Relaxed point defects in SrBa3Ga2Sb2O12 (Pn-3m)

Each is one defect in a periodic cell, named by the atoms that it adds and removes. Nearby atoms may have rearranged, and its site needn't be the most stable one. Unless it was free, the lattice is the bulk crystal's, which may come from another functional.

Ga in place of one Sb atom (Ba12Ga9O48Sb7Sr4, charge -1, atomic moments summing to 0.9 μB), loosely relaxed in r2SCAN:
80
Lattice="8.0131 8.0131 0 8.0131 0 -8.0131 0 8.0131 -8.0131" pbc="T T T"
Ga 12.017 12.019 -16.006
O 8.027 8.027 -14.019
Sr 10.057 10.058 -13.955
O 11.998 11.992 -14.042
Ba 14.008 13.998 -13.986
O 11.984 9.994 -12.056
O 8 6.025 -11.998
O 6.023 8.001 -11.999
Sb 8.009 8.012 -12.021
O 9.997 8.022 -12.046
Ga 12.017 8.038 -12.023
O 8.021 9.998 -12.045
Ga 8.042 12.019 -12.022
O 9.995 11.988 -12.047
Ga 12.018 12.018 -12.021
O 14.04 12.048 -11.996
Ga 15.993 12.016 -12.022
O 12.049 14.042 -11.988
Ga 12.015 15.998 -12.021
Sr 5.965 5.968 -10.088
Ba 10.027 10.038 -10.057
Ba 13.989 10.048 -10.066
Ba 10.039 13.992 -10.054
O 7.997 4.03 -10.003
Ba 10.008 6.015 -10.019
O 4.026 7.999 -10.002
O 7.995 7.996 -10.024
O 12.036 7.986 -10.006
Ba 6.015 10.009 -10.02
O 7.981 12.04 -10.004
O 12.037 12.044 -10.001
O 8.023 2.011 -8.002
O 6.021 4.031 -8.036
Sb 8.012 4.005 -8.015
O 10.002 3.978 -7.996
O 4.03 6.021 -8.035
O 7.998 5.999 -8.028
O 12.041 6.02 -8.038
O 2.011 8.024 -8.001
Sb 4.005 8.012 -8.015
O 5.998 7.998 -8.028
Ga 8.011 8.009 -8.012
O 10.026 8.034 -7.991
Sb 12.018 8.011 -8.015
O 14.009 7.989 -8.037
O 3.979 10.001 -7.995
O 8.035 10.025 -7.992
O 11.995 10.003 -7.992
O 6.02 12.04 -8.041
Sb 8.012 12.018 -8.014
O 10.003 11.996 -7.991
Ga 12.018 12.017 -8.037
O 7.987 14.011 -8.038
Ba 6.013 1.995 -6.01
O 3.985 3.985 -6.006
O 8.023 3.979 -6.027
Ba 1.994 6.01 -6.009
Ba 6.016 6.015 -6.014
Ba 10.045 5.971 -5.966
O 3.98 8.024 -6.028
O 8.036 8.034 -6.003
O 11.998 8.037 -6.024
Ba 5.983 10.044 -5.976
Sr 10.003 10.006 -6.019
O 8.04 11.997 -6.026
O 3.984 2.009 -4.028
O 2.008 3.984 -4.029
Sb 4.004 4.006 -4.008
O 6.001 4.026 -3.986
O 4.024 6.001 -3.988
O 7.982 6.022 -3.986
O 6.019 7.983 -3.99
Sb 8.009 8.012 -4.008
O 10 8.04 -4.028
O 8.04 10.001 -4.031
Ba 1.992 1.997 -2.001
O 4.025 4.025 -2.011
Sr 6.019 6.021 -1.999
O 7.987 7.989 -2.014
Ga 8.011 8.014 -0.005

Sb in place of one O atom (Ba12Ga8O47Sb9Sr4, charge +1), loosely relaxed in r2SCAN:
80
Lattice="8.0131 8.0131 0 8.0131 0 -8.0131 0 8.0131 -8.0131" pbc="T T T"
Sb 8.746 8.742 -14.961
O 12.134 12.133 -13.916
Ba 13.996 13.994 -13.926
Sr 10.455 10.454 -13.642
O 8.03 5.906 -12.024
Ga 3.985 8.021 -11.988
O 5.909 8.026 -12.024
Sb 8.021 8.018 -12.045
O 10.128 8.078 -11.995
O 8.077 10.125 -11.996
Ga 8.004 12.022 -12.006
O 12.112 10.112 -11.938
O 10.113 12.109 -11.937
Sb 12.124 12.123 -11.883
O 14.071 12.083 -11.893
O 12.082 14.07 -11.894
Ba 9.994 6.005 -10.05
O 7.96 7.959 -10.068
Ba 6.006 9.991 -10.05
O 8.038 4.064 -9.96
Sr 6.054 6.053 -9.993
O 4.064 8.039 -9.959
O 12.092 7.953 -9.993
Ba 10.021 10.019 -10.014
Ba 13.991 10.045 -9.995
O 7.952 12.09 -9.994
Ba 10.044 13.99 -9.995
O 12.078 12.077 -9.928
O 7.926 2.131 -8.138
O 2.129 7.919 -8.138
O 9.959 8.013 -8.055
O 8.019 9.958 -8.054
Ga 4.005 4.004 -7.993
O 6.028 4.045 -7.99
Sb 8.029 4.093 -7.983
O 4.051 6.027 -7.991
O 7.995 6.047 -8.005
O 12.016 5.988 -8.05
Sb 4.092 8.027 -7.983
O 6.047 8 -8.003
Ga 8.006 8.006 -8.033
Sb 11.902 7.985 -8.017
O 11.963 9.987 -7.978
Sb 7.986 11.902 -8.017
O 5.989 12.009 -8.05
O 9.987 11.967 -7.979
O 10.031 3.977 -7.905
O 13.842 7.995 -7.903
O 3.971 10.029 -7.904
O 7.991 13.842 -7.903
Ba 5.886 2.048 -5.96
O 3.958 3.957 -6.006
O 8.058 3.978 -6.006
Ba 2.049 5.884 -5.958
Ba 5.988 5.988 -6.01
Ba 10.023 6.036 -5.971
O 11.879 8.019 -6.024
O 3.977 8.056 -6.006
O 8.061 8.061 -6.014
Ba 6.035 10.021 -5.97
Sr 9.991 9.99 -6.01
O 8.021 11.878 -6.025
O 3.929 1.991 -4.052
O 1.993 3.925 -4.052
Sb 7.978 7.977 -4.063
Ga 0.008 3.982 -3.974
Sb 3.958 3.956 -4.014
O 5.944 3.996 -3.994
O 3.996 5.941 -3.994
O 7.956 5.983 -4.027
Ga 4.01 8.005 -3.993
O 5.984 7.954 -4.027
O 9.967 7.998 -3.95
O 7.996 9.967 -3.95
Sr 5.799 5.8 -2.202
O 7.888 7.887 -2.099
Ba 2.011 2.01 -2.022
O 3.984 3.981 -2.023
Ga 7.449 7.45 -0.429
Ga 4.012 4.011 -0.001

Sb in place of one O atom (Ba12Ga8O47Sb9Sr4, charge +3), loosely relaxed in r2SCAN:
80
Lattice="8.0131 8.0131 0 8.0131 0 -8.0131 0 8.0131 -8.0131" pbc="T T T"
Sb 8.677 8.668 -14.955
Ba 13.995 13.993 -13.981
O 12.134 12.132 -13.917
Sr 10.445 10.445 -13.715
O 8.066 6.122 -12.171
O 6.122 8.065 -12.169
Ga 12.027 8.011 -12.008
O 10.004 8.069 -12.007
O 8.069 10.001 -12.013
O 12.095 10.111 -11.955
O 10.112 12.094 -11.955
Sb 12.124 12.124 -11.907
O 14.092 12.13 -11.894
O 12.13 14.092 -11.897
Sb 8.05 8.049 -11.821
O 8.028 4.087 -9.971
Ba 10.011 5.976 -10.012
O 4.089 8.025 -9.971
O 12.031 7.965 -10.029
Ba 5.977 10.01 -10.01
Ba 14.007 10.039 -10.003
Ba 10.056 10.056 -9.988
O 7.969 12.025 -10.03
Ba 10.038 14.005 -10.004
Sr 6.004 6.003 -9.9
O 7.913 7.913 -9.928
O 12.09 12.089 -9.948
O 7.998 2.096 -8.091
O 12.02 5.993 -8.072
O 2.098 7.995 -8.1
O 5.994 12.02 -8.076
O 6.042 4.028 -7.992
Sb 8.042 4.086 -7.962
O 4.03 6.04 -7.991
Sb 4.087 8.04 -7.962
Ga 8.002 8 -7.959
O 9.965 8.02 -8.025
Sb 11.901 7.988 -8.022
O 13.836 8.021 -7.962
O 8.023 9.964 -8.023
O 11.961 9.989 -7.989
Sb 7.988 11.9 -8.022
O 9.99 11.96 -7.987
Ga 12.003 12.002 -7.997
O 8.023 13.834 -7.966
O 10.035 3.975 -7.91
O 7.998 6.027 -7.947
O 6.028 7.998 -7.943
O 3.974 10.033 -7.912
Ba 5.866 2.059 -5.991
O 3.95 3.947 -6.005
O 8.078 3.91 -5.972
Ba 2.061 5.863 -5.99
Ba 5.987 5.987 -5.997
Ba 10.032 6.028 -5.963
O 11.925 8.013 -6.012
O 3.904 8.079 -5.973
O 8.063 8.06 -6.003
Ba 6.03 10.03 -5.966
Sr 9.983 9.982 -6.005
O 8.011 11.925 -6.012
Sb 7.98 7.979 -4.058
O 3.946 1.969 -4.04
O 1.97 3.944 -4.042
Sb 3.95 3.949 -4.018
O 5.949 3.979 -3.997
Ga 8.01 4.014 -3.995
O 3.98 5.948 -3.998
O 7.95 5.986 -4.012
O 5.986 7.95 -4.015
O 9.971 7.996 -3.967
Ga 11.97 8.016 -3.991
O 7.996 9.97 -3.969
Ga 8.016 11.967 -3.992
Sr 5.791 5.792 -2.232
O 7.942 7.945 -2.103
Ba 1.996 1.995 -2.022
O 3.98 3.98 -2.035
Ga 7.411 7.41 -0.501
Ga 4.018 4.017 -0.01

Sb in place of one O atom (Ba12Ga8O47Sb9Sr4, charge +5), loosely relaxed in r2SCAN:
80
Lattice="8.0131 8.0131 0 8.0131 0 -8.0131 0 8.0131 -8.0131" pbc="T T T"
Sb 8.549 8.553 -14.406
O 12.134 12.132 -13.962
Ba 13.98 13.977 -14.011
Sr 10.493 10.489 -13.946
O 9.729 8.022 -12.639
O 8.019 9.739 -12.628
O 7.977 5.982 -11.962
O 5.979 7.98 -11.965
O 12.035 10.074 -12.001
O 10.077 12.032 -12.002
Sb 12.095 12.093 -11.933
O 14.065 12.072 -11.932
O 12.075 14.063 -11.932
Sb 7.886 7.89 -11.777
O 11.896 7.968 -10.086
O 7.969 11.898 -10.085
Ba 10.012 5.936 -9.979
Ba 5.936 10.011 -9.978
Ba 10.048 10.046 -10.034
Ba 14.012 10.075 -10.011
O 12.099 12.097 -9.964
Ba 10.075 14.009 -10.012
O 8.009 3.915 -9.889
Sr 5.941 5.938 -9.865
O 3.916 8.007 -9.889
O 8.112 8.11 -9.945
O 7.969 6.025 -8.059
O 12.062 6.025 -8.086
O 6.025 7.967 -8.058
Sb 11.922 8.001 -8.053
O 13.92 8.032 -8.08
O 11.959 9.986 -8.067
Sb 8.002 11.921 -8.052
O 9.988 11.956 -8.066
O 6.026 12.063 -8.088
O 8.038 13.92 -8.074
O 6.036 3.994 -7.952
O 3.992 6.035 -7.951
O 9.98 8.021 -7.968
O 8.021 9.979 -7.967
Ga 11.995 11.994 -8.01
O 10.041 4.018 -7.925
Sb 8.033 4.068 -7.918
Sb 4.069 8.031 -7.917
Ga 8.005 8.005 -7.935
O 4.02 10.039 -7.926
O 8.125 2.003 -7.659
O 2.001 8.125 -7.659
O 12.016 8.025 -6.054
O 8.028 12.014 -6.052
Ba 5.752 2.075 -6.014
O 3.907 3.908 -6.001
Ba 2.074 5.754 -6.013
Ba 6.002 6.001 -5.989
Ba 10.052 6.064 -5.986
O 7.997 7.995 -5.993
Ba 6.067 10.049 -5.987
Sr 9.979 9.975 -6.017
O 8.083 4.091 -5.938
O 4.089 8.083 -5.937
O 10.003 8.029 -4.055
O 8.033 10.001 -4.056
O 3.955 1.976 -3.982
O 1.977 3.957 -3.982
Sb 3.96 3.958 -4.003
O 5.971 3.982 -4.001
Ga 8.013 4.151 -4.012
O 3.984 5.971 -4.002
Ga 4.16 8.011 -4.011
Sb 8.029 8.026 -4.046
Ga 11.944 8.013 -3.99
Ga 8.015 11.943 -3.989
O 7.969 6.058 -3.863
O 6.063 7.968 -3.863
Sr 5.812 5.81 -2.179
O 8.156 8.155 -2.076
O 4.013 4.012 -2.018
Ba 2.018 2.017 -1.944
Ga 7.557 7.554 -0.55
Ga 4.058 4.057 -0.037

Sb in place of one O atom (Ba12Ga8O47Sb9Sr4, charge +2, atomic moments summing to 0.8 μB), loosely relaxed in r2SCAN:
80
Lattice="8.0131 8.0131 0 8.0131 0 -8.0131 0 8.0131 -8.0131" pbc="T T T"
Sb 8.724 8.72 -14.95
Ba 13.998 13.997 -13.961
O 12.139 12.138 -13.918
Sr 10.461 10.46 -13.688
O 8.04 5.997 -12.067
O 5.999 8.036 -12.066
Ga 12.02 8.006 -12.008
O 10.063 8.061 -11.99
O 8.061 10.061 -11.992
Ga 8.007 12.02 -12.008
Sb 8.033 8.031 -11.943
O 12.101 10.107 -11.946
O 10.108 12.099 -11.945
Sb 12.119 12.118 -11.899
O 14.077 12.104 -11.893
O 12.103 14.076 -11.894
O 8.031 4.077 -9.966
Ba 10.003 5.992 -10.025
O 7.945 7.943 -10.006
O 4.078 8.031 -9.966
O 12.063 7.958 -10.011
Ba 5.993 10.002 -10.025
Ba 10.038 10.037 -10.005
Ba 14.004 10.036 -9.999
O 7.959 12.061 -10.012
Ba 10.036 14.003 -10
Sr 6.032 6.031 -9.945
O 12.085 12.083 -9.941
O 7.958 2.115 -8.12
O 12.02 5.99 -8.062
O 2.115 7.953 -8.123
O 5.991 12.015 -8.062
O 6.034 4.036 -7.991
Sb 8.035 4.088 -7.973
O 4.041 6.033 -7.991
O 7.997 6.039 -7.976
Sb 4.089 8.034 -7.973
O 6.04 8 -7.975
Ga 8.008 8.007 -8.001
O 9.966 8.017 -8.038
Sb 11.908 7.986 -8.018
O 8.022 9.965 -8.037
O 11.96 9.987 -7.984
Sb 7.986 11.906 -8.018
O 9.988 11.963 -7.985
Ga 12.01 12.009 -7.999
O 10.032 3.977 -7.909
O 13.842 8.011 -7.93
O 3.973 10.031 -7.909
O 8.008 13.841 -7.931
Ba 5.876 2.047 -5.98
O 8.067 3.94 -5.989
O 3.955 3.954 -6.008
Ba 2.049 5.873 -5.979
Ba 5.989 5.989 -6.009
Ba 10.03 6.027 -5.967
O 11.903 8.013 -6.017
O 3.938 8.066 -5.989
O 8.064 8.063 -6.012
Ba 6.028 10.029 -5.968
Sr 9.989 9.988 -6.002
O 8.014 11.902 -6.017
Sb 7.98 7.98 -4.061
Ga 3.987 0.002 -3.985
O 3.937 1.979 -4.045
O 1.981 3.934 -4.045
Ga 0.003 3.985 -3.984
Sb 3.953 3.95 -4.018
O 5.946 3.99 -3.997
O 3.99 5.943 -3.997
O 7.953 5.985 -4.028
O 5.985 7.951 -4.028
O 9.97 7.996 -3.962
O 7.995 9.97 -3.961
Sr 5.805 5.805 -2.217
O 7.91 7.91 -2.103
Ba 1.995 1.993 -2.016
O 3.983 3.982 -2.032
Ga 7.436 7.437 -0.46
Ga 4.015 4.015 -0.011

Sb in place of one O atom (Ba12Ga8O47Sb9Sr4, charge +4, atomic moments summing to 0.8 μB), loosely relaxed in r2SCAN:
80
Lattice="8.0131 8.0131 0 8.0131 0 -8.0131 0 8.0131 -8.0131" pbc="T T T"
Sb 8.554 8.553 -14.876
Ba 13.989 13.988 -13.969
O 12.11 12.108 -13.936
Sr 10.412 10.409 -13.783
O 9.984 8.072 -12.154
O 8.072 9.984 -12.157
O 8.049 6.099 -12.114
O 6.098 8.049 -12.113
O 12.072 10.098 -11.972
O 10.099 12.072 -11.973
Sb 12.107 12.107 -11.919
O 14.081 12.109 -11.917
O 12.111 14.08 -11.918
Sb 8.036 8.036 -11.826
Ba 10.003 5.975 -10.003
O 11.992 7.963 -10.026
Ba 5.977 10.002 -10.002
Ba 10.047 10.045 -9.998
Ba 14.011 10.068 -10.004
O 7.968 11.987 -10.026
O 12.097 12.096 -9.955
Ba 10.069 14.01 -10.005
O 8.019 4.022 -9.948
Sr 6.005 6.004 -9.915
O 4.023 8.017 -9.949
O 7.997 7.996 -9.931
O 12.047 6.01 -8.07
O 6.012 12.053 -8.075
O 6.045 4.02 -7.977
Sb 8.038 4.094 -7.954
O 4.018 6.044 -7.976
O 7.99 6.034 -8.009
O 2.065 8.044 -7.951
Sb 4.096 8.036 -7.955
O 6.035 7.986 -8.008
Ga 8.006 8.005 -7.956
O 9.973 8.027 -7.975
Sb 11.91 7.998 -8.021
O 13.888 8.042 -7.975
O 8.024 9.972 -7.974
O 11.977 9.99 -8.01
Sb 7.999 11.908 -8.021
O 9.992 11.972 -8.008
Ga 12.007 12.005 -7.998
O 8.052 13.887 -7.976
O 8.042 2.063 -7.948
O 10.031 3.983 -7.914
O 3.988 10.03 -7.916
Ba 5.849 2.082 -5.97
O 3.926 3.924 -6.001
O 8.072 3.997 -5.968
Ba 2.086 5.844 -5.967
Ba 5.992 5.993 -5.993
Ba 10.034 6.038 -5.97
O 8.007 8.005 -6.003
O 11.982 8.022 -6.023
O 3.994 8.072 -5.969
Ba 6.039 10.031 -5.97
Sr 9.976 9.975 -6.009
O 8.02 11.982 -6.023
Sb 7.989 7.989 -4.062
O 3.943 1.963 -4.018
O 1.963 3.942 -4.018
Sb 3.938 3.938 -4.017
O 5.943 3.972 -4
Ga 8.023 4.027 -3.994
O 3.974 5.943 -4.002
Ga 4.026 8.022 -3.994
O 9.978 8.007 -4.017
Ga 11.969 8.014 -3.995
O 8.01 9.978 -4.02
Ga 8.014 11.967 -3.994
O 7.943 6.003 -3.919
O 6.003 7.946 -3.923
Sr 5.742 5.747 -2.264
O 8.064 8.067 -2.089
Ba 2.004 2.004 -1.993
O 3.981 3.981 -2.026
Ga 7.348 7.345 -0.664
Ga 4.027 4.026 -0.004

Sb in place of one Ba atom (Ba11Ga8O48Sb9Sr4, charge +1), loosely relaxed in r2SCAN:
80
Lattice="8.0131 8.0131 0 8.0131 0 -8.0131 0 8.0131 -8.0131" pbc="T T T"
O 7.987 8.009 -14.014
Sr 10.043 10.015 -14.026
O 11.983 11.993 -14.011
Ba 13.989 14.024 -14.006
O 9.975 8.046 -12.06
Ga 7.984 4.032 -11.994
O 7.977 6.018 -11.999
O 6.003 7.991 -11.988
Sb 7.986 8.003 -12.013
Ga 11.983 8.026 -12.033
O 7.998 10.006 -12.023
O 11.989 10.027 -12.045
O 9.995 11.985 -12.048
Sb 11.978 12.049 -11.988
O 13.987 12.042 -12.003
O 12.041 14.021 -12.039
Ga 11.982 15.99 -11.984
O 7.971 4.026 -10.007
Sr 5.911 6.012 -10.014
Ba 9.979 6.008 -10.019
O 4.013 8.03 -10.013
O 7.984 7.997 -10.026
O 12.01 7.986 -10.015
Ba 5.973 10 -10.014
Ba 10.026 10.02 -10.019
Ba 13.986 10.034 -10.015
O 12.055 12.002 -10.018
O 8.125 12.212 -10.011
Sb 9.327 14.012 -10.024
O 8.136 14.014 -8.212
O 14.031 7.943 -8.092
O 6.05 12.1 -8.084
Ga 11.983 12.058 -8.051
O 7.995 2.012 -8.016
O 6.002 4.031 -8.028
Sb 7.986 4.014 -8.022
O 9.976 3.97 -7.984
Ga 11.984 3.994 -8.001
O 4.028 6.015 -7.992
O 7.976 6 -8.033
O 12.016 6.013 -8.039
Sb 3.965 7.986 -8.04
O 5.974 7.986 -8.047
Ga 7.985 7.987 -8.039
O 10.005 8.045 -7.976
Sb 12.004 8.014 -8.014
O 3.983 10.008 -7.988
O 7.994 10.017 -8.025
O 11.999 10 -7.99
Sb 8.017 11.972 -7.964
O 9.987 11.952 -7.954
Ga 8.005 0.064 -7.949
O 1.983 8.072 -7.948
Ba 5.973 2.002 -6.012
O 3.983 3.982 -5.995
O 8.005 4.005 -6.02
Ba 2.009 6.012 -6.011
Ba 5.975 6.012 -6.027
Ba 10.023 6.006 -6.006
O 3.989 8.039 -6.017
O 7.98 7.996 -6.01
O 12.011 8.035 -6.027
Ba 5.964 10.017 -6.01
Sr 10.069 10.016 -6.014
O 7.997 12.034 -6.01
Ga 8.001 3.938 -4.075
Sb 8.02 8.061 -4.055
O 9.987 8.091 -4.094
O 3.995 2.019 -4.029
O 1.992 3.972 -4.035
Sb 3.988 4.007 -4.007
O 3.999 6.007 -3.982
O 7.984 10.016 -3.99
O 6.014 4.075 -3.945
O 6.056 7.934 -3.919
O 8.14 6.014 -3.81
Ba 2.012 2.001 -2
O 4.006 4.033 -2.007
Sr 5.826 6.013 -2.003
O 8.151 7.814 -2.012

Sb in place of one Sr atom (Ba12Ga8O48Sb9Sr3, charge +1), loosely relaxed in r2SCAN:
80
Lattice="8.0131 8.0131 0 8.0131 0 -8.0131 0 8.0131 -8.0131" pbc="T T T"
O 7.964 7.972 -14.02
Sb 10.015 10.658 -14.029
O 11.841 11.89 -14.025
Ba 14.033 14.028 -14.03
O 10.023 11.885 -12.208
O 7.979 6.009 -11.996
O 6.016 7.975 -11.992
Sb 8.032 8.014 -12.041
O 10.009 7.962 -11.975
O 8.01 10.008 -12.018
O 12.03 10.027 -12.02
Sb 12.069 12.003 -11.979
O 14.022 12.033 -12.034
O 12.006 13.971 -12.035
O 8.023 4.029 -10.02
Ba 10.017 6.021 -10.036
Sr 6.009 6.071 -10.019
O 4.041 7.978 -10.017
O 7.98 7.971 -10.026
O 12.048 7.976 -10.009
Ba 6.011 9.995 -10.023
Ba 10.014 9.985 -10.022
Ba 14.023 9.983 -10.023
O 8.011 12.041 -10.013
O 12.011 12.033 -10.025
Ba 10.014 14.033 -10.011
Sb 7.964 3.99 -8.068
O 4.041 6.007 -8.059
O 2.01 7.966 -8.068
O 6.005 7.974 -8.052
O 7.998 2.013 -8.038
Ga 3.985 4.011 -7.997
O 6.011 4.029 -8.011
O 8.029 5.957 -7.998
O 12.011 5.993 -8.016
Ga 0.029 8.017 -7.987
Sb 3.988 8.013 -8.001
Ga 8.002 8.03 -8.028
O 10.021 8.041 -7.999
Sb 12.022 8.013 -8.022
O 14.01 7.969 -8.047
O 4.007 10.007 -8.015
O 8.03 10.032 -8.005
O 12.002 10.008 -7.998
O 6.018 12.037 -8.022
Sb 8.019 12.021 -8.011
O 10.007 11.992 -7.997
O 7.979 14.003 -8.046
O 10.012 3.866 -7.837
Ba 6.008 1.974 -6.011
O 8.201 3.862 -6.021
O 3.986 3.985 -6.006
Ba 2.002 6.045 -6.016
Ba 5.997 6.017 -6.015
Ba 10.016 6.129 -6.014
O 4.06 7.956 -6.024
O 8.032 8.041 -6.009
O 12.003 8.035 -6.022
Ba 6.008 9.987 -6.019
Sr 10.015 10.04 -6.017
O 8.037 11.991 -6.025
Ga 4.017 0.015 -4.003
O 3.991 2.018 -4.032
Ga 0.023 4.01 -4.033
O 2.015 3.984 -4.033
Sb 4.001 4.007 -4.02
O 6.002 4.022 -4.011
O 4.04 5.988 -3.975
O 8.02 5.991 -4.024
Ga 3.974 8.017 -4.044
O 6.024 7.975 -3.984
Sb 8.012 8.013 -4.007
O 10.012 8.035 -4.03
O 8.032 10.007 -4.027
Ga 7.945 4.005 -3.942
Ba 2.007 1.969 -2.01
O 4.009 4.019 -2.018
Sr 6.008 6.055 -2.006
O 7.985 7.968 -2.02
Ga 4.075 4.005 -0.073

Sb in place of one Ga atom (Ba12Ga7O48Sb9Sr4, charge +2), loosely relaxed in r2SCAN:
80
Lattice="8.0131 8.0131 0 8.0131 0 -8.0131 0 8.0131 -8.0131" pbc="T T T"
O 8.035 8.03 -14.051
Sr 10.074 10.07 -13.969
O 11.997 11.994 -14.018
Ba 13.989 13.986 -13.987
O 9.999 8.032 -12.056
O 8.036 9.995 -12.057
O 7.996 6.027 -12.012
Ga 4.009 8.011 -12.019
O 6.031 7.992 -12.012
Sb 8.016 8.011 -11.984
O 11.997 10.022 -12.046
Ga 8.015 12.018 -12.019
O 10.025 11.993 -12.047
Sb 12.022 12.019 -12.021
O 14.017 12.038 -11.997
O 12.043 14.013 -11.997
Ba 13.992 10.05 -10.053
Ba 10.055 13.986 -10.054
O 7.995 4.015 -9.998
Sr 6.013 6.01 -10.012
Ba 10.017 6.011 -10.015
O 4.018 7.992 -9.998
O 7.992 7.987 -10.013
O 12.062 7.99 -9.996
Ba 6.015 10.014 -10.014
Ba 10.013 10.011 -10.013
O 12.042 12.037 -10.025
O 7.993 12.059 -9.996
O 8.029 1.972 -8
O 6.03 4.014 -8.035
Sb 8.014 4.04 -8.014
O 9.998 3.964 -7.989
O 4.019 6.025 -8.035
O 7.991 6.011 -8.035
O 12.062 6.028 -8.037
Sb 0.001 8.011 -8.014
O 1.977 8.024 -8
Sb 4.045 8.011 -8.013
O 6.015 7.988 -8.034
Ga 8.014 8.011 -8.013
O 10.014 8.033 -7.993
Sb 11.984 8.011 -8.012
O 14.052 7.996 -8.028
O 3.967 9.994 -7.99
O 8.037 10.011 -7.993
O 12.011 9.996 -7.992
Ga 4.008 12.017 -8.014
Sb 8.015 11.98 -8.012
O 10.001 12.007 -7.991
Ga 12.022 12.017 -8.014
O 6.031 12.06 -8.038
O 8.002 14.049 -8.025
Ba 5.977 2.035 -5.974
O 3.988 3.984 -6.003
O 8.038 3.964 -6.03
Ba 2.039 5.972 -5.972
Ba 6.015 6.012 -6.013
Ba 10.016 6.011 -6.011
O 3.969 8.032 -6.03
O 8.038 8.034 -6.013
O 12.013 8.031 -6.027
Ba 6.015 10.011 -6.012
Sr 10.014 10.012 -6.016
O 8.035 12.008 -6.027
O 3.987 2.008 -4.03
Ga 0.002 4.005 -4.006
O 2.013 3.983 -4.03
Sb 4.007 4.004 -4.008
O 6.004 4.029 -3.981
O 4.034 6 -3.98
O 7.994 6.028 -3.971
Ga 4.009 8.011 -4.007
O 6.032 7.99 -3.97
Sb 8.016 8.013 -4.043
O 10.001 8.03 -4.012
O 8.034 9.997 -4.012
Sr 5.955 5.952 -2.059
Ba 2.038 2.036 -2.038
O 4.032 4.027 -2.011
O 7.994 7.989 -1.975
